Relaxed structures from a DFT study of Co at the Σ5 (310)[001] symmetric tilt grain boundary in bcc Nb

They can include metastable forms and reference structures, such as a clean host or a free molecule. Learned potentials proposed many of the starting structures, and made any amorphous part.

A slab (139 Nb atoms), relaxed in r2SCAN with the first 20 atoms held:
139
Lattice="8.2586 5.2232 0 -8.2586 5.2232 0 0 0 40.94" pbc="T T F"
Nb -5.344 5.446 17.657
Nb -2.041 5.446 17.657
Nb 1.263 5.446 17.657
Nb 4.566 5.446 17.657
Nb 7.87 5.446 17.657
Nb -4.001 3.389 18.913
Nb -0.698 3.389 18.913
Nb 2.606 3.389 18.913
Nb -2.349 8.612 18.913
Nb 0.954 8.612 18.913
Nb -6.488 6 19.934
Nb -3.185 6 19.934
Nb 0.119 6 19.934
Nb 3.422 6 19.934
Nb 6.726 6 19.934
Nb -2.894 2.826 21.197
Nb 0.41 2.826 21.197
Nb 3.713 2.826 21.197
Nb -1.242 8.05 21.197
Nb 2.061 8.05 21.197
Nb -2.087 2.436 6.495
Nb 1.217 2.436 6.495
Nb -3.738 7.659 6.495
Nb -0.435 7.659 6.495
Nb 2.869 7.659 6.495
Nb -0.435 0.375 7.285
Nb -5.391 5.598 7.285
Nb -2.087 5.598 7.285
Nb 1.216 5.598 7.285
Nb 4.52 5.598 7.285
Nb -3.736 3.411 8.337
Nb -0.432 3.411 8.337
Nb 2.871 3.412 8.337
Nb -2.084 8.635 8.337
Nb 1.219 8.635 8.337
Nb 1.224 1.314 9.367
Nb -3.732 6.537 9.367
Nb -0.428 6.537 9.367
Nb 2.875 6.537 9.367
Nb 6.179 6.537 9.367
Nb -5.379 4.435 10.452
Nb -2.075 4.435 10.452
Nb 1.228 4.435 10.452
Nb 4.531 4.435 10.452
Nb -0.424 9.658 10.452
Nb -0.414 2.319 11.497
Nb 2.889 2.319 11.497
Nb -2.066 7.543 11.497
Nb 1.237 7.543 11.497
Nb 4.541 7.543 11.497
Nb -7.019 5.452 12.52
Nb -3.716 5.452 12.52
Nb -0.412 5.452 12.52
Nb 2.891 5.452 12.52
Nb 6.194 5.452 12.521
Nb -2.066 3.36 13.566
Nb 1.237 3.36 13.566
Nb 4.541 3.36 13.566
Nb -0.415 8.583 13.566
Nb 2.889 8.583 13.566
Nb -0.411 1.255 14.622
Nb -5.366 6.478 14.622
Nb -2.062 6.478 14.622
Nb 1.241 6.478 14.622
Nb 4.544 6.478 14.622
Nb -3.741 4.358 15.658
Nb -0.438 4.358 15.658
Nb 2.865 4.358 15.658
Nb 6.169 4.358 15.658
Nb 1.214 9.581 15.658
Nb -2.08 2.31 16.735
Nb 1.224 2.31 16.734
Nb -3.731 7.534 16.734
Nb -0.428 7.533 16.735
Nb 2.876 7.534 16.734
Nb -4.587 4.923 22.113
Nb -1.282 4.922 22.119
Nb 2.023 4.923 22.111
Nb 5.328 4.923 22.118
Nb 0.369 10.147 22.119
Nb -1.29 1.757 23.201
Nb 2.013 1.754 23.195
Nb -2.943 6.976 23.192
Nb 0.36 6.976 23.19
Nb 3.665 6.976 23.196
Nb -2.917 3.87 24.223
Nb 0.392 3.871 24.223
Nb 3.699 3.874 24.224
Nb -1.26 9.099 24.231
Nb 2.036 9.098 24.224
Nb 0.388 0.742 25.285
Nb -4.566 5.96 25.272
Nb -1.265 5.958 25.279
Nb 2.037 5.96 25.27
Nb 5.343 5.964 25.285
Nb -1.257 2.823 26.339
Nb 2.051 2.83 26.328
Nb -2.902 8.055 26.33
Nb 0.39 8.057 26.329
Nb 3.691 8.052 26.33
Nb -6.22 4.923 27.361
Nb -2.909 4.919 27.368
Nb 0.403 4.919 27.366
Nb 3.713 4.921 27.362
Nb 7.005 4.929 27.404
Nb 0.393 1.791 28.43
Nb -4.55 7.013 28.406
Nb -1.255 7.022 28.386
Nb 2.04 7.016 28.405
Nb 5.353 7.015 28.429
Nb -4.563 3.893 29.421
Nb -1.252 3.888 29.442
Nb 2.059 3.891 29.422
Nb 5.359 3.912 29.486
Nb 0.395 9.137 29.484
Nb -6.207 6.009 30.484
Nb -2.9 6.01 30.491
Nb 0.394 6.011 30.49
Nb 3.702 6.008 30.483
Nb 7.005 5.999 30.576
Nb 3.705 2.891 31.534
Nb 2.046 8.115 31.535
Nb -2.901 2.865 31.563
Nb 0.396 2.868 31.564
Nb -1.251 8.118 31.581
Nb -4.568 4.96 32.543
Nb 2.064 4.962 32.542
Nb -1.252 5.014 32.56
Nb -7.849 4.994 32.678
Nb 5.349 4.989 32.676
Nb -2.892 7.171 33.546
Nb 0.396 7.173 33.549
Nb 2.078 1.901 33.618
Nb 3.681 7.124 33.618
Nb -1.248 1.994 33.69
Nb -6.162 3.952 34.417
Nb -2.91 4.021 34.39
Nb 0.416 4.028 34.392
Nb 3.667 3.952 34.416

A slab (1 Co and 139 Nb atoms, net moment 1.4 μB), relaxed in r2SCAN with the first 20 atoms held:
140
Lattice="8.2586 5.2232 0 -8.2586 5.2232 0 0 0 40.94" pbc="T T F"
Nb -5.344 5.446 17.656
Nb -2.041 5.446 17.656
Nb 1.263 5.446 17.656
Nb 4.566 5.446 17.656
Nb 7.87 5.446 17.656
Nb -4.002 3.389 18.913
Nb -0.698 3.389 18.913
Nb 2.606 3.389 18.913
Nb -2.349 8.612 18.913
Nb 0.954 8.612 18.913
Nb -6.489 6 19.934
Nb -3.185 6 19.934
Nb 0.119 6 19.934
Nb 3.422 6 19.934
Nb 6.726 6 19.934
Nb -2.894 2.827 21.197
Nb 0.409 2.827 21.197
Nb 3.713 2.826 21.197
Nb -1.242 8.05 21.197
Nb 2.061 8.05 21.197
Nb -2.096 2.437 6.495
Nb 1.207 2.437 6.495
Nb -3.748 7.66 6.495
Nb -0.445 7.66 6.495
Nb 2.859 7.66 6.495
Nb -0.445 0.376 7.286
Nb -5.4 5.599 7.285
Nb -2.097 5.599 7.286
Nb 1.207 5.599 7.286
Nb 4.51 5.599 7.285
Nb -3.745 3.412 8.337
Nb -0.441 3.412 8.337
Nb 2.862 3.412 8.337
Nb -2.093 8.635 8.337
Nb 1.21 8.635 8.337
Nb 1.215 1.315 9.367
Nb -3.74 6.538 9.367
Nb -0.436 6.538 9.367
Nb 2.867 6.538 9.367
Nb 6.171 6.538 9.367
Nb -5.386 4.435 10.452
Nb -2.083 4.435 10.452
Nb 1.221 4.435 10.452
Nb 4.524 4.435 10.452
Nb -0.431 9.658 10.452
Nb -0.42 2.32 11.497
Nb 2.883 2.32 11.496
Nb -2.072 7.543 11.496
Nb 1.231 7.543 11.497
Nb 4.535 7.543 11.497
Nb -7.024 5.452 12.52
Nb -3.721 5.452 12.52
Nb -0.417 5.452 12.52
Nb 2.886 5.452 12.52
Nb 6.189 5.452 12.52
Nb -2.07 3.359 13.565
Nb 1.233 3.359 13.565
Nb 4.537 3.359 13.565
Nb -0.418 8.582 13.565
Nb 2.885 8.582 13.565
Nb -0.413 1.254 14.622
Nb -5.368 6.478 14.622
Nb -2.065 6.477 14.622
Nb 1.238 6.478 14.622
Nb 4.542 6.478 14.622
Nb -3.743 4.357 15.658
Nb -0.44 4.357 15.658
Nb 2.864 4.357 15.658
Nb 6.167 4.357 15.658
Nb 1.212 9.581 15.658
Nb -2.08 2.31 16.734
Nb 1.223 2.31 16.734
Nb -3.732 7.533 16.734
Nb -0.428 7.533 16.734
Nb 2.875 7.533 16.733
Nb -4.591 4.923 22.113
Nb -1.286 4.923 22.117
Nb 2.02 4.923 22.113
Nb 5.323 4.924 22.117
Nb 0.365 10.147 22.117
Nb -1.298 1.756 23.198
Nb 2.005 1.755 23.194
Nb -2.951 6.978 23.192
Nb 0.354 6.977 23.192
Nb 3.658 6.979 23.195
Nb -2.926 3.874 24.223
Nb 0.379 3.874 24.223
Nb 3.683 3.877 24.226
Nb -1.273 9.1 24.226
Nb 2.028 9.1 24.227
Nb 0.37 0.743 25.284
Nb -4.585 5.966 25.272
Nb -1.282 5.962 25.276
Nb 2.024 5.964 25.271
Nb 5.329 5.965 25.284
Nb -1.277 2.828 26.337
Nb 2.026 2.835 26.332
Nb -2.928 8.057 26.325
Nb 0.374 8.055 26.325
Nb 3.677 8.057 26.332
Nb -6.243 4.929 27.371
Nb -2.934 4.922 27.364
Nb 0.38 4.921 27.364
Nb 3.687 4.928 27.371
Nb 6.981 4.927 27.385
Nb 0.366 1.803 28.427
Nb -4.586 7.024 28.414
Nb -1.283 7.01 28.383
Nb 2.021 7.024 28.413
Nb 5.326 7.026 28.425
Nb -4.582 3.915 29.442
Nb -1.281 3.894 29.449
Nb 2.02 3.915 29.445
Nb 5.322 3.909 29.46
Nb 0.372 9.132 29.457
Nb -6.231 6.032 30.48
Nb -2.936 6.011 30.482
Nb 0.362 6.013 30.483
Nb 3.659 6.031 30.481
Nb 6.973 6.004 30.533
Nb -1.288 8.095 31.503
Nb -2.948 2.88 31.578
Nb 0.369 2.881 31.581
Nb 3.67 2.908 31.563
Nb 2.008 8.132 31.563
Nb -7.91 5.009 32.63
Nb -4.617 4.991 32.586
Nb -1.293 4.998 32.583
Nb 2.034 4.992 32.586
Nb 5.328 5.007 32.63
Nb 2.06 1.968 33.64
Nb -2.888 7.213 33.619
Nb 0.303 7.213 33.617
Nb 3.612 7.19 33.637
Nb -1.293 1.962 33.682
Co -1.29 9.119 34.27
Nb -6.349 4.045 34.436
Nb -2.97 4.018 34.414
Nb 0.385 4.024 34.415
Nb 3.763 4.041 34.436

A slab (1 Co and 140 Nb atoms, net moment 1.2 μB), relaxed in r2SCAN with the first 20 atoms held:
141
Lattice="8.2586 5.2232 0 -8.2586 5.2232 0 0 0 40.94" pbc="T T F"
Nb -5.344 5.446 17.656
Nb -2.041 5.446 17.656
Nb 1.263 5.446 17.656
Nb 4.566 5.446 17.656
Nb 7.87 5.446 17.656
Nb -4.002 3.389 18.913
Nb -0.698 3.389 18.913
Nb 2.606 3.389 18.913
Nb -2.349 8.612 18.913
Nb 0.954 8.612 18.913
Nb -6.489 6 19.934
Nb -3.185 6 19.934
Nb 0.119 6 19.934
Nb 3.422 6 19.934
Nb 6.726 6 19.934
Nb -2.894 2.827 21.197
Nb 0.409 2.827 21.197
Nb 3.713 2.826 21.197
Nb -1.242 8.05 21.197
Nb 2.061 8.05 21.197
Nb -2.106 2.437 6.495
Nb 1.197 2.437 6.495
Nb -3.758 7.66 6.495
Nb -0.455 7.66 6.495
Nb 2.849 7.66 6.495
Nb -0.454 0.376 7.285
Nb -5.409 5.599 7.285
Nb -2.106 5.599 7.285
Nb 1.198 5.599 7.285
Nb 4.501 5.599 7.285
Nb -3.752 3.413 8.336
Nb -0.449 3.413 8.336
Nb 2.854 3.413 8.336
Nb -2.101 8.636 8.336
Nb 1.203 8.636 8.336
Nb 1.209 1.315 9.367
Nb -3.746 6.538 9.367
Nb -0.443 6.538 9.367
Nb 2.86 6.538 9.367
Nb 6.164 6.538 9.367
Nb -5.391 4.436 10.452
Nb -2.088 4.436 10.452
Nb 1.215 4.436 10.452
Nb 4.519 4.436 10.452
Nb -0.436 9.659 10.452
Nb -0.425 2.32 11.496
Nb 2.879 2.32 11.496
Nb -2.076 7.543 11.496
Nb 1.227 7.543 11.496
Nb 4.531 7.543 11.496
Nb -7.028 5.452 12.52
Nb -3.724 5.453 12.52
Nb -0.421 5.452 12.52
Nb 2.883 5.452 12.52
Nb 6.186 5.452 12.52
Nb -2.072 3.36 13.565
Nb 1.231 3.36 13.565
Nb 4.534 3.36 13.565
Nb -0.421 8.583 13.565
Nb 2.883 8.583 13.565
Nb -0.415 1.255 14.622
Nb -5.37 6.478 14.622
Nb -2.066 6.478 14.622
Nb 1.237 6.478 14.622
Nb 4.54 6.478 14.622
Nb -3.744 4.358 15.658
Nb -0.441 4.358 15.658
Nb 2.863 4.358 15.658
Nb 6.166 4.358 15.658
Nb 1.212 9.581 15.658
Nb -2.081 2.31 16.734
Nb 1.223 2.31 16.734
Nb -3.732 7.534 16.734
Nb -0.429 7.534 16.734
Nb 2.874 7.534 16.733
Nb -4.587 4.924 22.117
Nb -1.284 4.925 22.117
Nb 2.019 4.924 22.115
Nb 5.323 4.924 22.115
Nb 0.368 10.147 22.115
Nb -1.296 1.757 23.195
Nb 2.006 1.757 23.196
Nb -2.947 6.98 23.195
Nb 0.358 6.98 23.197
Nb 3.66 6.979 23.195
Nb -2.922 3.876 24.225
Nb 0.379 3.876 24.225
Nb 3.683 3.876 24.224
Nb -1.269 9.099 24.224
Nb 2.035 9.101 24.226
Nb 0.376 0.742 25.279
Nb -4.58 5.966 25.277
Nb -1.277 5.966 25.279
Nb 2.028 5.965 25.28
Nb 5.33 5.961 25.274
Nb -1.278 2.833 26.332
Nb 2.023 2.833 26.33
Nb -2.925 8.052 26.328
Nb 0.386 8.056 26.329
Nb 3.687 8.056 26.332
Nb -6.222 4.931 27.376
Nb -2.925 4.927 27.383
Nb 0.373 4.931 27.377
Nb 3.675 4.922 27.362
Nb 6.99 4.922 27.363
Nb 0.372 1.809 28.423
Nb -4.583 7.011 28.413
Nb -1.28 7.011 28.414
Nb 2.023 7.032 28.422
Nb 5.327 7.024 28.407
Nb 2.025 3.9 29.445
Nb 5.325 3.87 29.424
Nb 0.367 9.122 29.445
Nb -4.584 3.907 29.459
Nb -1.28 3.906 29.46
Nb -6.231 6.022 30.509
Nb -2.938 5.994 30.53
Nb 0.353 6.025 30.51
Nb 3.664 6.007 30.462
Nb 6.977 6.006 30.462
Nb -2.945 2.883 31.555
Nb 0.367 2.898 31.575
Nb 3.66 2.869 31.57
Nb -1.291 8.09 31.57
Nb 2.003 8.121 31.571
Nb 5.313 4.942 32.487
Nb 2.01 4.992 32.583
Nb 0.356 10.213 32.58
Nb -4.597 4.971 32.656
Nb -1.299 4.969 32.658
Nb -1.301 1.857 33.657
Nb 2.005 1.958 33.655
Nb 3.66 7.083 33.655
Nb -2.95 7.165 33.673
Nb 0.354 7.176 33.654
Nb -6.296 4.018 34.44
Nb 0.39 4.018 34.443
Nb -2.953 3.816 34.486
Nb 3.73 4.077 34.497
Nb -1.365 9.299 34.498
Co 5.31 5.987 35.208

A slab (1 Co and 139 Nb atoms, net moment 1.1 μB), relaxed in r2SCAN with the first 20 atoms held:
140
Lattice="8.2586 5.2232 0 -8.2586 5.2232 0 0 0 40.94" pbc="T T F"
Nb -5.344 5.446 17.656
Nb -2.041 5.446 17.656
Nb 1.263 5.446 17.656
Nb 4.566 5.446 17.656
Nb 7.87 5.446 17.656
Nb -4.002 3.389 18.913
Nb -0.698 3.389 18.913
Nb 2.606 3.389 18.913
Nb -2.349 8.612 18.913
Nb 0.954 8.612 18.913
Nb -6.489 6 19.934
Nb -3.185 6 19.934
Nb 0.119 6 19.934
Nb 3.422 6 19.934
Nb 6.726 6 19.934
Nb -2.894 2.827 21.197
Nb 0.409 2.827 21.197
Nb 3.713 2.826 21.197
Nb -1.242 8.05 21.197
Nb 2.061 8.05 21.197
Nb -2.104 2.437 6.495
Nb 1.2 2.437 6.495
Nb -3.755 7.66 6.495
Nb -0.452 7.661 6.495
Nb 2.851 7.661 6.495
Nb -0.452 0.376 7.285
Nb -5.407 5.599 7.285
Nb -2.104 5.599 7.285
Nb 1.2 5.599 7.285
Nb 4.503 5.599 7.285
Nb -3.751 3.413 8.337
Nb -0.448 3.413 8.337
Nb 2.855 3.413 8.336
Nb -2.1 8.636 8.337
Nb 1.204 8.636 8.337
Nb 1.209 1.315 9.367
Nb -3.746 6.538 9.367
Nb -0.443 6.538 9.367
Nb 2.861 6.538 9.367
Nb 6.164 6.538 9.367
Nb -5.392 4.436 10.452
Nb -2.088 4.436 10.452
Nb 1.215 4.436 10.452
Nb 4.518 4.436 10.452
Nb -0.437 9.659 10.452
Nb -0.425 2.32 11.496
Nb 2.878 2.32 11.496
Nb -2.077 7.543 11.496
Nb 1.227 7.543 11.496
Nb 4.53 7.543 11.496
Nb -7.028 5.452 12.52
Nb -3.725 5.452 12.52
Nb -0.422 5.452 12.52
Nb 2.882 5.452 12.52
Nb 6.185 5.452 12.52
Nb -2.073 3.36 13.565
Nb 1.23 3.36 13.565
Nb 4.534 3.36 13.565
Nb -0.422 8.583 13.565
Nb 2.882 8.583 13.565
Nb -0.415 1.254 14.622
Nb -5.371 6.478 14.622
Nb -2.067 6.478 14.622
Nb 1.236 6.478 14.622
Nb 4.54 6.478 14.622
Nb -3.744 4.357 15.658
Nb -0.441 4.357 15.658
Nb 2.862 4.357 15.658
Nb 6.166 4.357 15.658
Nb 1.211 9.58 15.658
Nb -2.081 2.31 16.734
Nb 1.222 2.31 16.734
Nb -3.733 7.533 16.734
Nb -0.429 7.533 16.734
Nb 2.874 7.533 16.734
Nb -4.59 4.922 22.115
Nb -1.288 4.922 22.115
Nb 2.016 4.923 22.116
Nb 5.321 4.922 22.118
Nb 0.366 10.146 22.116
Nb -1.301 1.754 23.195
Nb 2.002 1.754 23.196
Nb -2.953 6.976 23.195
Nb 0.35 6.977 23.195
Nb 3.653 6.976 23.195
Nb -2.93 3.873 24.23
Nb 0.369 3.875 24.227
Nb 3.674 3.871 24.225
Nb -1.276 9.094 24.225
Nb 2.028 9.098 24.228
Nb 0.364 0.736 25.276
Nb -4.591 5.958 25.28
Nb -1.288 5.957 25.28
Nb 2.015 5.959 25.276
Nb 5.319 5.955 25.278
Nb -1.288 2.827 26.33
Nb 2.017 2.821 26.333
Nb -2.937 8.038 26.319
Nb 0.366 8.044 26.332
Nb 3.669 8.051 26.331
Nb -6.242 4.923 27.374
Nb -2.94 4.921 27.388
Nb 0.364 4.923 27.374
Nb 3.666 4.914 27.372
Nb 6.97 4.917 27.371
Nb 0.359 1.796 28.41
Nb -4.598 7.009 28.428
Nb -1.295 7.01 28.428
Nb 2.007 7.019 28.41
Nb 5.312 7.016 28.403
Nb 2.017 3.894 29.439
Nb 5.312 3.885 29.435
Nb 0.347 9.121 29.438
Nb -4.603 3.891 29.463
Nb -1.287 3.893 29.465
Nb -6.276 5.997 30.491
Nb -2.952 6.013 30.513
Nb 0.37 6 30.49
Nb 3.679 5.989 30.474
Nb 6.933 5.992 30.476
Nb -2.957 2.878 31.527
Nb 0.357 2.875 31.554
Nb 3.672 2.918 31.56
Nb -1.329 8.143 31.562
Nb 1.986 8.099 31.552
Co 5.302 4.999 32.448
Nb -4.618 4.973 32.631
Nb -1.302 4.974 32.633
Nb 2.036 4.982 32.561
Nb 0.301 10.206 32.56
Nb -1.392 1.854 33.582
Nb 1.961 1.948 33.629
Nb 3.719 7.08 33.582
Nb 0.368 7.172 33.632
Nb -2.967 7.264 33.643
Nb 3.785 4.141 34.345
Nb -2.965 3.879 34.448
Nb 0.38 3.994 34.398
Nb 1.945 9.214 34.396
Nb -1.445 9.359 34.354

A slab (139 Nb atoms), relaxed in r2SCAN with the first 20 atoms held:
139
Lattice="8.2586 5.2232 0 -8.2586 5.2232 0 0 0 40.94" pbc="T T F"
Nb -5.344 5.446 17.657
Nb -2.041 5.446 17.657
Nb 1.263 5.446 17.657
Nb 4.566 5.446 17.657
Nb 7.87 5.446 17.657
Nb -4.001 3.389 18.913
Nb -0.698 3.389 18.913
Nb 2.606 3.389 18.913
Nb -2.349 8.612 18.913
Nb 0.954 8.612 18.913
Nb -6.488 6 19.934
Nb -3.185 6 19.934
Nb 0.119 6 19.934
Nb 3.422 6 19.934
Nb 6.726 6 19.934
Nb -2.894 2.826 21.197
Nb 0.41 2.826 21.197
Nb 3.713 2.826 21.197
Nb -1.242 8.05 21.197
Nb 2.061 8.05 21.197
Nb -2.08 2.437 6.495
Nb 1.223 2.437 6.495
Nb -3.732 7.66 6.495
Nb -0.429 7.66 6.495
Nb 2.875 7.66 6.495
Nb -0.429 0.376 7.286
Nb -5.384 5.599 7.286
Nb -2.081 5.599 7.286
Nb 1.223 5.599 7.286
Nb 4.526 5.599 7.286
Nb -3.729 3.413 8.337
Nb -0.426 3.413 8.337
Nb 2.877 3.413 8.337
Nb -2.078 8.636 8.337
Nb 1.226 8.636 8.337
Nb -2.074 1.315 9.367
Nb 1.23 1.315 9.367
Nb -3.725 6.538 9.367
Nb -0.422 6.538 9.367
Nb 2.882 6.538 9.367
Nb -5.373 4.436 10.452
Nb -2.069 4.436 10.452
Nb 1.234 4.436 10.452
Nb 4.537 4.436 10.452
Nb -0.418 9.659 10.452
Nb -0.409 2.32 11.497
Nb 2.894 2.32 11.497
Nb -2.061 7.544 11.497
Nb 1.242 7.544 11.497
Nb 4.546 7.544 11.497
Nb -7.015 5.453 12.52
Nb -3.712 5.453 12.52
Nb -0.408 5.453 12.52
Nb 2.895 5.452 12.52
Nb 6.199 5.453 12.521
Nb -2.063 3.36 13.565
Nb 1.24 3.36 13.566
Nb 4.543 3.36 13.566
Nb -0.412 8.583 13.566
Nb 2.892 8.584 13.566
Nb -0.409 1.255 14.622
Nb -5.364 6.479 14.622
Nb -2.061 6.478 14.622
Nb 1.243 6.479 14.622
Nb 4.546 6.478 14.622
Nb -3.74 4.358 15.658
Nb -0.437 4.358 15.658
Nb 2.866 4.358 15.658
Nb 6.17 4.358 15.658
Nb 1.215 9.582 15.658
Nb -2.079 2.31 16.734
Nb 1.224 2.31 16.734
Nb -3.731 7.534 16.734
Nb -0.427 7.533 16.735
Nb 2.876 7.533 16.734
Nb -4.591 4.923 22.113
Nb -1.286 4.923 22.119
Nb 2.019 4.924 22.111
Nb 5.323 4.923 22.118
Nb 0.365 10.147 22.119
Nb -1.299 1.757 23.2
Nb 2.004 1.754 23.194
Nb -2.952 6.976 23.192
Nb 0.351 6.976 23.19
Nb 3.656 6.977 23.195
Nb -2.931 3.872 24.223
Nb 0.378 3.872 24.223
Nb 3.684 3.875 24.224
Nb -1.275 9.1 24.231
Nb 2.022 9.098 24.224
Nb 0.367 0.743 25.285
Nb -4.586 5.962 25.272
Nb -1.286 5.96 25.279
Nb 2.016 5.961 25.27
Nb 5.322 5.966 25.285
Nb -1.283 2.826 26.339
Nb 2.025 2.833 26.328
Nb -2.929 8.057 26.33
Nb 0.363 8.059 26.328
Nb 3.665 8.054 26.329
Nb -6.253 4.926 27.36
Nb -2.942 4.922 27.367
Nb 0.37 4.922 27.365
Nb 3.68 4.925 27.362
Nb 6.972 4.932 27.403
Nb 0.354 1.795 28.429
Nb -4.589 7.018 28.405
Nb -1.295 7.026 28.385
Nb 2.001 7.019 28.404
Nb 5.314 7.019 28.428
Nb -4.607 3.898 29.42
Nb -1.297 3.892 29.441
Nb 2.014 3.896 29.422
Nb 5.315 3.917 29.486
Nb 0.35 9.141 29.481
Nb -6.257 6.014 30.481
Nb -2.951 6.015 30.49
Nb 0.343 6.016 30.489
Nb 3.652 6.013 30.484
Nb 6.956 6.004 30.574
Nb 3.651 2.897 31.534
Nb 1.992 8.119 31.533
Nb -2.955 2.87 31.561
Nb 0.342 2.873 31.562
Nb -1.305 8.123 31.58
Nb -4.626 4.965 32.542
Nb 2.007 4.967 32.542
Nb -1.309 5.018 32.56
Nb 5.291 4.995 32.677
Nb 0.353 10.221 32.674
Nb -2.955 7.176 33.546
Nb 0.334 7.177 33.548
Nb 2.018 1.905 33.618
Nb 3.621 7.129 33.616
Nb -1.306 1.998 33.689
Nb -6.224 3.956 34.415
Nb -2.973 4.027 34.389
Nb 0.353 4.03 34.392
Nb 3.605 3.956 34.416
